Relaxed surfaces of VNb4N5 (P63/mmc)

Miller indices refer to the conventional cell with roughly a = 2.9 Å, c = 28.1 Å. A slab's termination, or an adsorbate's site, needn't be the most stable one. Unless it was free, the lattice is the bulk crystal's, which may come from another functional.

A (10-10) slab (60 N, 48 Nb and 12 V atoms), relaxed in r2SCAN with the first 50 atoms held:
120
Lattice="2.9436 0 0 0 28.1269 0 0 0 29.1623" pbc="T T F"
N 1.472 1.314 11.575
N 1.472 4.158 11.575
N 1.472 7.032 11.574
N 1.472 9.906 11.575
N 1.472 12.75 11.575
N 0 15.377 12.488
N 0 18.221 12.489
N 0 21.095 12.49
N 0 23.969 12.489
N 0 26.813 12.488
V 1.472 0 13.307
Nb 1.472 2.707 13.276
Nb 1.472 5.592 13.274
Nb 1.472 8.472 13.274
Nb 1.472 11.357 13.276
V 1.472 14.063 13.307
Nb 1.472 16.77 13.337
Nb 1.472 19.655 13.339
Nb 1.472 22.535 13.339
Nb 1.472 25.42 13.337
N 0 1.314 14.125
N 0 4.158 14.124
N 0 7.032 14.124
N 0 9.906 14.124
N 0 12.75 14.125
N 1.472 15.377 15.038
N 1.472 18.221 15.039
N 1.472 21.095 15.039
N 1.472 23.969 15.039
N 1.472 26.813 15.038
Nb 0 2.707 15.825
Nb 0 5.592 15.823
Nb 0 8.472 15.823
Nb 0 11.357 15.825
V 0 0 15.856
V 0 14.063 15.856
Nb 0 16.77 15.887
Nb 0 19.655 15.888
Nb 0 22.535 15.888
Nb 0 25.42 15.887
N 1.472 1.314 16.674
N 1.472 4.158 16.673
N 1.472 7.032 16.673
N 1.472 9.906 16.673
N 1.472 12.75 16.674
N 0 15.377 17.587
N 0 18.221 17.588
N 0 21.095 17.588
N 0 23.969 17.588
N 0 26.813 17.587
N 0 18.215 7.579
N 0 21.095 7.575
N 0 23.975 7.579
N 0 15.292 7.68
N 0 26.899 7.68
Nb 1.472 2.702 8.233
Nb 1.472 5.591 8.189
Nb 1.472 8.472 8.189
Nb 1.472 11.362 8.233
Nb 1.472 16.834 8.201
Nb 1.472 19.675 8.18
Nb 1.472 22.516 8.18
Nb 1.472 25.356 8.201
V 1.472 14.18 8.277
V 1.472 28.01 8.277
N 0 1.329 9.017
N 0 4.156 9.018
N 0 7.032 9.006
N 0 9.907 9.018
N 0 12.734 9.017
N 1.472 18.222 9.935
N 1.472 21.095 9.929
N 1.472 23.969 9.935
N 1.472 15.382 9.959
N 1.472 26.809 9.959
V 0 0.003 10.749
Nb 0 2.712 10.731
Nb 0 5.593 10.715
Nb 0 8.47 10.715
Nb 0 11.351 10.731
V 0 14.061 10.749
Nb 0 16.782 10.791
Nb 0 19.661 10.777
Nb 0 22.529 10.777
Nb 0 25.408 10.791
V 1.472 -0.003 18.413
Nb 1.472 2.719 18.372
Nb 1.472 5.597 18.386
Nb 1.472 8.466 18.386
Nb 1.472 11.345 18.372
V 1.472 14.066 18.413
Nb 1.472 16.776 18.431
Nb 1.472 19.657 18.448
Nb 1.472 22.533 18.448
Nb 1.472 25.414 18.431
N 0 1.318 19.203
N 0 4.158 19.227
N 0 7.032 19.234
N 0 9.905 19.227
N 0 12.745 19.203
N 1.472 15.393 20.146
N 1.472 18.22 20.144
N 1.472 23.97 20.144
N 1.472 26.797 20.146
N 1.472 21.095 20.155
V 0 0.117 20.885
V 0 13.947 20.885
Nb 0 16.766 20.929
Nb 0 25.424 20.929
Nb 0 2.771 20.962
Nb 0 5.611 20.982
Nb 0 8.452 20.982
Nb 0 11.293 20.962
Nb 0 19.656 20.973
Nb 0 22.535 20.973
N 1.472 1.229 21.482
N 1.472 12.835 21.482
N 1.472 4.151 21.584
N 1.472 7.032 21.587
N 1.472 9.912 21.584

A (10-12) slab (60 N, 48 Nb and 12 V atoms), relaxed in r2SCAN with the first 56 atoms held:
120
Lattice="2.9436 0 0 0 28.5853 0 0 0 30.408" pbc="T T F"
Nb 0 12.988 11.894
N 0 22.885 11.892
N 0 2.803 12.012
Nb 1.472 27.291 11.955
Nb 0 10.149 12.407
N 0 20.056 12.404
N 1.472 14.51 12.481
Nb 1.472 24.453 12.471
Nb 0 7.315 12.92
N 0 17.258 12.91
N 1.472 11.712 12.987
Nb 1.472 21.619 12.985
N 1.472 0.38 13.379
Nb 0 4.477 13.437
N 1.472 8.883 13.5
Nb 1.472 18.78 13.497
V 0 1.819 13.95
V 1.472 16.111 13.95
N 1.472 26.167 13.887
N 1.472 6.055 14.012
Nb 1.472 13.442 14.402
N 1.472 23.339 14.4
N 1.472 3.257 14.521
Nb 0 27.746 14.463
Nb 1.472 10.604 14.915
N 1.472 20.511 14.912
N 0 14.965 14.989
Nb 0 24.908 14.979
Nb 1.472 7.769 15.429
N 1.472 17.713 15.419
N 0 12.166 15.496
Nb 0 22.074 15.493
N 0 0.835 15.887
Nb 1.472 4.931 15.945
N 0 9.338 16.008
Nb 0 19.235 16.006
N 0 26.622 16.396
V 1.472 2.273 16.458
N 0 6.51 16.521
V 0 16.566 16.458
Nb 0 13.897 16.911
N 0 23.794 16.908
N 0 3.712 17.029
Nb 1.472 28.201 16.971
Nb 0 11.058 17.423
N 0 20.966 17.421
N 1.472 15.419 17.497
Nb 1.472 25.363 17.488
Nb 0 8.224 17.937
N 0 18.167 17.927
N 1.472 12.621 18.004
Nb 1.472 22.528 18.001
N 1.472 1.289 18.396
Nb 0 5.386 18.453
N 1.472 9.793 18.516
Nb 1.472 19.69 18.514
Nb 0 9.389 7.514
Nb 0 6.455 7.924
N 1.472 10.738 8.074
N 0 16.438 8.198
Nb 0 3.583 8.47
N 1.472 7.996 8.463
Nb 1.472 17.9 8.571
N 1.472 28.186 8.628
V 0 0.814 9.016
N 1.472 5.163 8.973
V 1.472 15.331 9.024
N 1.472 25.286 9.066
Nb 1.472 12.484 9.37
Nb 0 26.773 9.423
N 1.472 2.371 9.484
N 1.472 22.439 9.58
Nb 1.472 9.682 9.928
N 0 13.997 9.904
N 1.472 19.548 9.925
Nb 0 23.974 9.921
Nb 1.472 6.86 10.404
N 1.472 16.822 10.435
Nb 0 21.172 10.406
N 0 11.274 10.494
Nb 1.472 4.033 10.928
N 0 28.517 10.887
N 0 8.413 10.998
Nb 0 18.351 11.026
V 1.472 1.371 11.429
V 0 15.647 11.424
N 0 25.713 11.379
N 0 5.605 11.502
N 1.472 27.073 18.906
V 0 2.721 18.979
N 1.472 6.964 19.029
V 1.472 17.03 18.984
Nb 1.472 14.327 19.382
N 1.472 24.264 19.41
Nb 0 0.059 19.48
N 1.472 4.161 19.521
N 1.472 21.403 19.914
Nb 1.472 11.506 20.001
N 0 15.855 19.973
Nb 0 25.817 20.004
Nb 1.472 8.704 20.487
N 0 13.129 20.483
N 1.472 18.68 20.504
Nb 0 22.995 20.48
N 0 10.239 20.828
N 0 1.722 20.923
Nb 1.472 5.905 20.985
Nb 0 20.193 21.038
N 0 7.392 21.342
V 1.472 3.279 21.392
V 0 17.346 21.384
N 0 27.515 21.435
N 0 4.492 21.78
Nb 0 14.777 21.837
Nb 1.472 0.51 21.938
N 0 24.682 21.945
N 1.472 16.239 22.21
N 0 21.94 22.334
Nb 1.472 26.222 22.484
Nb 1.472 23.288 22.894

A (1 0 -1 10) slab (60 N, 48 Nb and 12 V atoms, net moment 1.9 μB), relaxed in r2SCAN with the first 40 atoms held:
120
Lattice="2.9436 0 0 0 37.9602 0 0 0 25.0251" pbc="T T F"
N 1.472 22.878 11.229
N 0 26.72 11.188
N 1.472 30.54 11.168
N 1.472 15.218 11.292
N 0 19.037 11.271
Nb 1.472 9.999 11.52
Nb 1.472 25.087 11.521
Nb 0 28.937 11.474
Nb 1.472 2.304 11.615
Nb 0 6.15 11.57
V 0 13.695 11.568
Nb 1.472 17.392 11.616
Nb 0 21.24 11.567
V 1.472 32.676 11.568
Nb 0 36.414 11.662
N 1.472 12.173 11.844
N 0 0.671 11.948
N 1.472 4.513 11.907
N 0 8.354 11.866
N 1.472 34.811 11.969
N 0 24.59 13.118
N 1.472 28.432 13.077
N 0 32.251 13.057
N 0 16.93 13.181
N 1.472 20.749 13.159
Nb 0 11.711 13.409
Nb 0 26.799 13.41
Nb 1.472 30.649 13.363
Nb 0 4.016 13.504
Nb 1.472 7.862 13.458
V 1.472 15.407 13.457
Nb 0 19.104 13.505
Nb 1.472 22.952 13.456
V 0 34.387 13.457
Nb 1.472 0.166 13.551
N 0 13.885 13.733
N 1.472 2.383 13.837
N 0 6.225 13.796
N 1.472 10.066 13.755
N 0 36.523 13.857
N 1.472 26.713 7.399
N 1.472 19.293 7.533
N 0 23.159 7.508
N 0 15.467 7.582
N 1.472 11.69 7.668
Nb 0 25.43 7.702
Nb 0 2.716 7.843
Nb 1.472 6.593 7.795
Nb 0 17.863 7.798
Nb 1.472 21.697 7.759
Nb 1.472 14.015 7.864
Nb 0 33.043 7.938
Nb 1.472 36.842 7.886
V 0 10.519 7.953
V 1.472 29.563 8.005
N 0 4.898 8.131
N 1.472 8.724 8.085
N 1.472 1.056 8.175
N 1.472 31.478 8.235
N 0 35.217 8.225
N 0 28.813 9.232
N 0 21.152 9.331
N 1.472 24.953 9.345
N 0 13.533 9.418
N 1.472 17.326 9.373
Nb 1.472 27.179 9.544
Nb 0 8.307 9.606
Nb 0 23.335 9.641
Nb 0 0.601 9.721
Nb 1.472 4.445 9.666
V 1.472 12.032 9.723
Nb 0 15.68 9.712
Nb 1.472 19.512 9.663
V 0 31.001 9.672
Nb 1.472 34.73 9.774
N 1.472 6.642 9.936
N 0 2.795 9.981
N 0 10.478 9.956
N 1.472 36.926 10.025
N 0 33.119 10.052
N 1.472 26.306 15.044
N 0 30.137 14.999
N 1.472 33.944 14.971
N 1.472 18.625 15.069
N 0 22.461 15.09
Nb 1.472 13.423 15.313
V 0 17.071 15.303
Nb 1.472 28.502 15.306
Nb 0 32.333 15.251
Nb 1.472 5.768 15.384
Nb 0 9.591 15.362
Nb 1.472 20.796 15.419
Nb 0 24.658 15.359
V 1.472 36.064 15.353
Nb 0 1.925 15.481
N 1.472 15.57 15.607
N 0 4.15 15.68
N 1.472 7.951 15.694
N 0 11.777 15.651
N 1.472 0.29 15.793
N 1.472 31.844 16.803
N 0 35.586 16.79
N 0 20.379 16.94
N 1.472 24.206 16.894
N 0 28.042 16.851
V 0 37.5 17.02
V 1.472 18.583 17.073
Nb 0 30.22 17.14
Nb 1.472 34.022 17.086
Nb 1.472 11.24 17.227
Nb 0 15.088 17.16
Nb 0 22.51 17.23
Nb 1.472 26.385 17.184
Nb 1.472 3.674 17.324
Nb 0 7.406 17.266
N 1.472 13.636 17.443
N 0 17.412 17.357
N 1.472 5.944 17.517
N 0 9.811 17.492
N 0 2.391 17.626
